Relaxed crystal structures

Bi2Cd5O8 (I4/mmm), relaxed in r2SCAN:
{"group": "I4/mmm", "cell": {"a": 6.682, "c": 9.746}, "sites": [["Cd", "2a", 0, 0, 0], ["Cd", "8f", 0.25, 0.25, 0.25], ["Bi", "4c", 0, 0.5, 0], ["O", "8h", 0.2438, 0.2438, 0], ["O", "4e", 0, 0, 0.2342], ["O", "4d", 0, 0.5, 0.25]]}

CaPb2Cd5O8 (I4/mmm), relaxed in r2SCAN:
{"group": "I4/mmm", "cell": {"a": 6.873, "c": 9.715}, "sites": [["Cd", "2a", 0, 0, 0], ["Ca", "2b", 0, 0, 0.5], ["Cd", "8f", 0.25, 0.25, 0.25], ["Pb", "4c", 0, 0.5, 0], ["O", "8h", 0.2505, 0.2505, 0], ["O", "4e", 0, 0, 0.2489], ["O", "4d", 0, 0.5, 0.25]]}

TlAgCd6O8 (Fm-3m), relaxed in r2SCAN:
{"group": "Fm-3m", "cell": {"a": 9.472}, "sites": [["Ag", "4a", 0, 0, 0], ["Tl", "4b", 0.5, 0.5, 0.5], ["Cd", "24d", 0, 0.25, 0.25], ["O", "8c", 0.25, 0.25, 0.25], ["O", "24e", 0.2587, 0, 0]]}

Ag2Cd5SnO8 (I4/mmm), relaxed in r2SCAN:
{"group": "I4/mmm", "cell": {"a": 6.753, "c": 9.22}, "sites": [["Sn", "2a", 0, 0, 0], ["Cd", "2b", 0, 0, 0.5], ["Cd", "8f", 0.25, 0.25, 0.25], ["Ag", "4c", 0, 0.5, 0], ["O", "8h", 0.2195, 0.2195, 0], ["O", "4e", 0, 0, 0.2426], ["O", "4d", 0, 0.5, 0.25]]}

TlAgCd2O4 (P4/mmm), relaxed in r2SCAN:
{"group": "P4/mmm", "cell": {"a": 4.741, "c": 4.786}, "sites": [["Tl", "1a", 0, 0, 0], ["Ag", "1c", 0.5, 0.5, 0], ["Cd", "2e", 0, 0.5, 0.5], ["O", "1b", 0, 0, 0.5], ["O", "1d", 0.5, 0.5, 0.5], ["O", "2f", 0, 0.5, 0]]}

LaCdBiO (P4/nmm), relaxed in r2SCAN:
{"group": "P4/nmm", "origin": 2, "cell": {"a": 4.383, "c": 9.986}, "sites": [["La", "2c", 0.25, 0.25, 0.1089], ["Cd", "2b", 0.75, 0.25, 0.5], ["Bi", "2c", 0.25, 0.25, 0.7016], ["O", "2a", 0.75, 0.25, 0]]}

BaPb2MgCd4O8 (I4/mmm), relaxed in r2SCAN:
{"group": "I4/mmm", "cell": {"a": 6.91, "c": 9.792}, "sites": [["Mg", "2a", 0, 0, 0], ["Ba", "2b", 0, 0, 0.5], ["Cd", "8f", 0.25, 0.25, 0.25], ["Pb", "4c", 0, 0.5, 0], ["O", "8h", 0.2264, 0.2264, 0], ["O", "4e", 0, 0, 0.2299], ["O", "4d", 0, 0.5, 0.25]]}

Pb2Cd4HfO8 (I4/mmm), relaxed in r2SCAN:
{"group": "I4/mmm", "cell": {"a": 6.855, "c": 9.755}, "sites": [["Hf", "2a", 0, 0, 0], ["Cd", "8f", 0.25, 0.25, 0.25], ["Pb", "4c", 0, 0.5, 0], ["O", "8h", 0.216, 0.216, 0], ["O", "4e", 0, 0, 0.2192], ["O", "4d", 0, 0.5, 0.25]]}

BaSrPb2Cd4O8 (I4/mmm), relaxed in r2SCAN:
{"group": "I4/mmm", "cell": {"a": 7.094, "c": 10.029}, "sites": [["Sr", "2a", 0, 0, 0], ["Ba", "2b", 0, 0, 0.5], ["Cd", "8f", 0.25, 0.25, 0.25], ["Pb", "4c", 0, 0.5, 0], ["O", "8h", 0.2436, 0.2436, 0], ["O", "4e", 0, 0, 0.244], ["O", "4d", 0, 0.5, 0.25]]}

Cd8O7Te (Fm-3m), relaxed in r2SCAN:
{"group": "Fm-3m", "cell": {"a": 9.83}, "sites": [["Te", "4a", 0, 0, 0], ["O", "4b", 0.5, 0.5, 0.5], ["O", "24d", 0, 0.25, 0.25], ["Cd", "8c", 0.25, 0.25, 0.25], ["Cd", "24e", 0.2691, 0, 0]]}

Cd4O3Te (P-43m), relaxed in r2SCAN:
{"group": "P-43m", "cell": {"a": 5.415}, "sites": [["Te", "1a", 0, 0, 0], ["O", "3c", 0, 0.5, 0.5], ["Cd", "4e", 0.2868, 0.2868, 0.2868]]}
